Relaxed crystal structures

Sc6Bi5Te (C2/m), relaxed in r2SCAN+rVV10:
{"group": "C2/m", "cell": {"a": 7.298, "b": 12.656, "c": 7.299, "beta": 109.45}, "sites": [["Sc", "4i", 0.2486, 0, 0.7513], ["Sc", "8j", 0.2488, 0.1675, 0.249], ["Bi", "2a", 0, 0, 0], ["Bi", "4g", 0, 0.3338, 0], ["Bi", "4h", 0, 0.1667, 0.5], ["Te", "2d", 0, 0.5, 0.5]]}

SrBi2Te4 (R-3m), relaxed in r2SCAN+rVV10:
{"group": "R-3m", "cell": {"a": 4.482, "c": 43.178}, "sites": [["Sr", "3a", 0, 0, 0], ["Bi", "6c", 0, 0, 0.4273], ["Te", "6c", 0, 0, 0.1322], ["Te", "6c", 0, 0, 0.2864]]}

Bi4MgTe7 (P-3m1), relaxed in r2SCAN+rVV10:
{"group": "P-3m1", "cell": {"a": 4.366, "c": 24.413}, "sites": [["Bi", "2d", "1/3", "2/3", 0.152], ["Bi", "2d", "1/3", "2/3", 0.416], ["Mg", "1a", 0, 0, 0], ["Te", "1b", 0, 0, 0.5], ["Te", "2c", 0, 0, 0.2219], ["Te", "2d", "1/3", "2/3", 0.6547], ["Te", "2d", "1/3", "2/3", 0.9342]]}

BiInTe (Pnma), relaxed in r2SCAN+rVV10:
{"group": "Pnma", "cell": {"a": 17.417, "b": 4.414, "c": 5.393}, "sites": [["Bi", "4c", 0.0322, 0.25, 0.1655], ["In", "4c", 0.1699, 0.25, 0.8651], ["Te", "4c", 0.3261, 0.25, 0.0216]]}

BiInTe (P-3m1), relaxed in r2SCAN+rVV10:
{"group": "P-3m1", "cell": {"a": 4.335, "c": 13.439}, "sites": [["In", "2c", 0, 0, 0.1034], ["Te", "2d", "1/3", "2/3", 0.2056], ["Bi", "2d", "1/3", "2/3", 0.5631]]}

BiInTe (Pnma), relaxed in r2SCANh:
{"group": "Pnma", "cell": {"a": 17.381, "b": 4.399, "c": 5.664}, "sites": [["Bi", "4c", 0.0339, 0.25, 0.1541], ["In", "4c", 0.1709, 0.25, 0.8631], ["Te", "4c", 0.3249, 0.25, 0.0362]]}
